Relaxed point defects in Y2I2Cl (C2/m)

Each is one defect in a periodic cell, named by the atoms that it adds and removes. Nearby atoms may have rearranged, and its site needn't be the most stable one. Unless it was free, the lattice is the bulk crystal's, which may come from another functional.

Cl in place of one Y atom (Cl11I20Y19, charge +2, atomic moments summing to 1.1 μB), loosely relaxed in r2SCAN+rVV10:
50
Lattice="7.2713 0 -8.6639 -2.3673 -9.962 -8.9151 -2.3673 9.962 -8.9151" pbc="T T T"
Y 2.615 0.002 -24.826
I 2.905 -4.013 -20.51
I 2.855 -0.003 -20.512
I 2.909 4.027 -20.517
Cl -0.264 0.012 -18.994
Y -1.92 -1.934 -17.893
Y -1.922 1.96 -17.889
Y 2.182 -3.91 -17.506
Y 2.085 0.012 -17.529
Y 2.17 3.914 -17.522
Cl 0.554 -5.794 -16.356
Cl 0.514 -1.949 -16.412
Cl 0.509 1.969 -16.406
Cl 0.548 5.799 -16.354
Y 4.972 -5.97 -15.913
Y 4.981 5.984 -15.928
Y 5.007 -2.027 -15.83
Y 4.997 2.016 -15.81
I -2.648 -1.997 -14.915
I -2.656 1.989 -14.904
I 3.029 -0.001 -14.576
I 3.037 -7.949 -14.53
I 3.052 -3.951 -14.511
I 3.059 3.969 -14.529
I 3.043 7.945 -14.536
I -0.42 -7.982 -11.956
I -0.384 -4.046 -11.97
I -0.385 -0.007 -11.978
I -0.369 4.036 -11.976
I -0.404 7.993 -11.96
I 5.257 -1.95 -11.534
I 5.233 1.968 -11.527
Y -2.32 2.026 -10.773
Y -2.31 -2.043 -10.741
Y -2.358 -6.003 -10.553
Y -2.34 6.011 -10.577
Cl 2.126 -6.066 -10.084
Cl 2.129 6.085 -10.08
Cl 2.097 -2.219 -10.016
Cl 2.052 2.169 -9.97
Y 0.577 -4.107 -9.002
Cl -2.274 0.008 -8.965
Y 0.597 4.13 -9.014
Y 4.377 -2.127 -8.578
Y 4.367 2.12 -8.565
Cl 3.14 -0.012 -7.623
I -0.182 -0.002 -6.142
I -0.239 -3.968 -6.014
I -0.237 3.965 -6.041
Y 0.041 0.007 -1.688

Cl in place of one Y atom (Cl11I20Y19, charge +4), loosely relaxed in r2SCAN+rVV10:
50
Lattice="7.2713 0 -8.6639 -2.3673 -9.962 -8.9151 -2.3673 9.962 -8.9151" pbc="T T T"
Y 2.53 0.002 -24.823
I 2.9 -3.934 -20.532
I 2.814 0.008 -20.466
I 2.911 3.95 -20.537
Cl -0.336 0 -19.005
Y -2 -1.924 -17.909
Y -1.996 1.931 -17.908
Y 2.182 -3.742 -17.537
Y 2.004 0.002 -17.498
Y 2.194 3.754 -17.542
Cl 0.442 -1.926 -16.381
Cl 0.448 1.943 -16.387
Cl 0.494 -5.528 -16.318
Cl 0.498 5.53 -16.327
Y 4.97 -5.943 -15.914
Y 4.969 5.942 -15.913
Y 5.007 -1.948 -15.698
Y 5.002 1.948 -15.701
I -2.73 -1.968 -14.907
I -2.727 1.957 -14.906
I 2.876 -7.912 -14.583
I 2.88 7.917 -14.581
I 3.044 -3.933 -14.536
I 2.972 -0.002 -14.535
I 3.04 3.93 -14.537
I -0.387 -0.002 -12.062
I -0.476 -7.979 -11.975
I -0.477 7.987 -11.974
I -0.31 -3.977 -11.947
I -0.306 3.978 -11.944
I 5.102 -2.093 -11.553
I 5.102 2.106 -11.557
Y -2.318 -1.954 -10.799
Y -2.317 1.958 -10.8
Y -2.363 -5.955 -10.611
Y -2.357 5.961 -10.609
Cl 2.125 -6.142 -10.138
Cl 2.12 6.145 -10.124
Cl 1.871 -1.945 -9.435
Cl 1.862 1.928 -9.426
Y 0.606 -4.232 -9.006
Y 0.605 4.226 -9.001
Cl -2.123 -0.002 -8.927
Cl 5.076 0.009 -8.654
Y 4.335 -2.52 -8.558
Y 4.329 2.533 -8.564
I -0.231 -3.974 -6.03
I -0.16 0.001 -6.001
I -0.231 3.97 -6.032
Y -0.085 0.007 -1.827

Cl in place of one Y atom (Cl11I20Y19, charge -2), relaxed in r2SCAN+rVV10:
50
Lattice="7.2713 0 -8.6639 -2.3673 -9.962 -8.9151 -2.3673 9.962 -8.9151" pbc="T T T"
I 2.856 0 -20.586
I 2.845 -4.018 -20.505
I 2.836 4.007 -20.503
Cl -0.333 -0.012 -18.98
Y -1.92 2.246 -17.852
Y -1.914 -2.261 -17.845
Y 2.08 -0.008 -17.624
Y 2.117 -4.017 -17.544
Y 2.119 4.01 -17.529
Cl -3.199 -0.01 -17.324
Cl 0.511 -2.018 -16.492
Cl 0.506 2.002 -16.494
Cl 0.414 -5.946 -16.437
Cl 0.409 5.937 -16.412
Y 4.872 -1.984 -16.036
Y 4.876 1.972 -16.032
Y 4.912 -6.041 -15.878
Y 4.915 6.021 -15.862
I -2.543 -2.246 -14.831
I -2.553 2.225 -14.833
I 2.951 -3.968 -14.572
I 2.928 -0.008 -14.619
I 2.959 3.947 -14.559
I 3.001 -7.972 -14.536
I 3.001 7.952 -14.522
I -0.437 -0.001 -11.977
I -0.448 -4.033 -11.916
I -0.462 4.027 -11.918
I -0.511 -8.023 -11.844
I -0.526 8.011 -11.839
I 5.19 -2.005 -11.551
I 5.197 2 -11.564
Y -2.422 -1.992 -10.643
Y -2.427 1.986 -10.642
Y -2.438 -6 -10.482
Y -2.448 5.991 -10.467
Cl 2.087 -5.891 -10.106
Cl 2.085 5.895 -10.135
Cl 2.042 -1.983 -10.034
Cl 2.046 1.963 -10.047
Y 0.382 -3.937 -8.965
Y 0.399 -0.008 -8.991
Y 0.385 3.925 -8.979
Y 4.474 -1.942 -8.509
Y 4.478 1.936 -8.527
Cl 2.759 -0.005 -7.427
I -0.406 -3.875 -6.014
I -0.422 -0.015 -6.032
I -0.39 3.855 -6.021
Y -0.257 -0.005 -1.385

Cl in place of one Y atom (Cl11I20Y19, charge +1, atomic moments summing to 0.6 μB), loosely relaxed in r2SCAN+rVV10:
50
Lattice="7.2713 0 -8.6639 -2.3673 -9.962 -8.9151 -2.3673 9.962 -8.9151" pbc="T T T"
Y 2.588 0.004 -24.887
I 2.905 -4.01 -20.505
I 2.85 0.003 -20.497
I 2.905 4.026 -20.507
Cl -0.264 0.018 -18.977
Y -1.935 -1.942 -17.897
Y -1.943 1.965 -17.892
Y 2.162 -3.967 -17.501
Y 2.069 0.014 -17.516
Y 2.15 3.97 -17.511
Cl 0.56 -5.861 -16.364
Cl 0.518 -1.969 -16.42
Cl 0.511 1.987 -16.408
Cl 0.556 5.872 -16.358
Y 4.981 -5.981 -15.927
Y 4.996 5.99 -15.938
Y 4.985 -2.037 -15.813
Y 4.979 2.029 -15.8
I -2.647 -1.989 -14.919
I -2.657 1.986 -14.906
I 3.002 0.001 -14.56
I 3.047 -7.953 -14.533
I 3.037 -3.97 -14.509
I 3.049 3.985 -14.522
I 3.058 7.952 -14.545
I -0.41 -7.977 -11.957
I -0.383 -4.026 -11.959
I -0.365 4.018 -11.971
I -0.392 7.991 -11.959
I -0.387 -0.009 -11.924
I 5.293 -1.969 -11.592
I 5.269 1.99 -11.575
Y -2.329 -2.045 -10.715
Y -2.331 2.035 -10.741
Y -2.343 -6.001 -10.554
Y -2.326 6.009 -10.579
Cl 2.128 -6.05 -10.074
Cl 2.156 -2.231 -10.074
Cl 2.132 6.062 -10.077
Cl 2.107 2.169 -10.02
Y 0.608 -4.07 -8.995
Y 0.624 4.089 -9.004
Cl -2.322 0.007 -8.942
Y 4.45 -1.957 -8.608
Y 4.439 1.95 -8.592
Cl 3.006 -0.016 -7.559
I -0.226 -0.002 -6.149
I -0.243 -3.978 -6.02
I -0.237 3.966 -6.034
Y 0.005 0.007 -1.652

Cl in place of one Y atom (Cl11I20Y19, charge +3, atomic moments summing to 0.6 μB), loosely relaxed in r2SCAN+rVV10:
50
Lattice="7.2713 0 -8.6639 -2.3673 -9.962 -8.9151 -2.3673 9.962 -8.9151" pbc="T T T"
Y 2.537 0.004 -24.812
I 2.898 -3.932 -20.535
I 2.852 -0.007 -20.476
I 2.907 3.953 -20.534
Cl -0.331 0.009 -18.996
Y -1.993 -1.932 -17.905
Y -1.994 1.967 -17.907
Y 2.172 -3.77 -17.53
Y 2.067 0.013 -17.519
Y 2.146 3.759 -17.543
Cl 0.453 -1.907 -16.399
Cl 0.439 1.918 -16.39
Cl 0.479 -5.552 -16.305
Cl 0.471 5.548 -16.315
Y 4.951 -5.937 -15.926
Y 4.955 5.954 -15.916
Y 5.031 -2.002 -15.79
Y 4.995 1.969 -15.738
I -2.729 -1.977 -14.917
I -2.744 1.97 -14.914
I 2.872 -7.924 -14.572
I 3.004 -0.014 -14.56
I 2.877 7.93 -14.57
I 3.041 -3.925 -14.518
I 3.031 3.94 -14.531
I -0.38 -0.013 -12.05
I -0.489 -7.962 -11.97
I -0.318 -4.007 -11.957
I -0.312 3.989 -11.953
I -0.483 7.969 -11.971
I 5.1 2.095 -11.554
I 5.11 -2.097 -11.547
Y -2.303 1.982 -10.79
Y -2.273 -2.026 -10.725
Y -2.396 -5.947 -10.58
Y -2.374 5.958 -10.59
Cl 2.1 -6.095 -10.121
Cl 2.103 6.126 -10.111
Cl 1.94 -1.916 -9.49
Cl 1.899 1.923 -9.493
Y 0.544 -4.134 -8.988
Y 0.585 4.182 -8.993
Cl -2.107 0.022 -8.937
Y 4.343 -2.542 -8.551
Cl 5.074 -0.001 -8.644
Y 4.332 2.532 -8.556
I -0.24 -3.987 -5.987
I -0.134 -0.003 -6.023
I -0.242 3.979 -6.011
Y -0.083 0.007 -1.825

Cl in place of one Y atom (Cl11I20Y19, charge -1, atomic moments summing to 0.5 μB), relaxed in r2SCAN+rVV10:
50
Lattice="7.2713 0 -8.6639 -2.3673 -9.962 -8.9151 -2.3673 9.962 -8.9151" pbc="T T T"
I 2.853 -0.002 -20.59
I 2.834 -4.017 -20.51
I 2.83 4.006 -20.506
Cl -0.337 -0.019 -18.975
Y -1.885 -2.236 -17.818
Y -1.89 2.217 -17.839
Y 2.098 -0.009 -17.624
Y 2.127 -3.978 -17.542
Y 2.126 3.969 -17.53
Cl -3.245 -0.01 -17.334
Cl 0.518 -2.003 -16.471
Cl 0.518 1.982 -16.483
Cl 0.418 -5.909 -16.413
Cl 0.414 5.9 -16.395
Y 4.889 -1.978 -16.041
Y 4.89 1.966 -16.025
Y 4.916 -6.025 -15.857
Y 4.914 6.008 -15.842
I -2.553 -2.24 -14.831
I -2.546 2.225 -14.848
I 3.008 -7.991 -14.576
I 2.966 -3.96 -14.565
I 2.957 -0.011 -14.618
I 2.964 3.942 -14.553
I 3.001 7.971 -14.551
I -0.418 -0.003 -11.985
I -0.456 -4.056 -11.916
I -0.468 4.045 -11.912
I -0.53 -8.03 -11.83
I -0.54 8.014 -11.818
I 5.162 1.973 -11.553
I 5.155 -1.974 -11.535
Y -2.416 -1.993 -10.66
Y -2.421 1.981 -10.648
Y -2.463 -6.002 -10.484
Y -2.471 5.992 -10.47
Cl 2.079 -5.902 -10.095
Cl 2.077 5.906 -10.118
Cl 2.032 -2.02 -10.024
Cl 2.033 2.01 -10.039
Y 0.358 -3.95 -8.967
Y 0.398 -0.005 -9.011
Y 0.362 3.941 -8.972
Y 4.433 -2.101 -8.501
Y 4.436 2.091 -8.522
Cl 2.834 0.003 -7.521
I -0.396 -3.867 -6.003
I -0.372 -0.016 -6.046
I -0.383 3.851 -6.006
Y -0.235 -0.005 -1.453
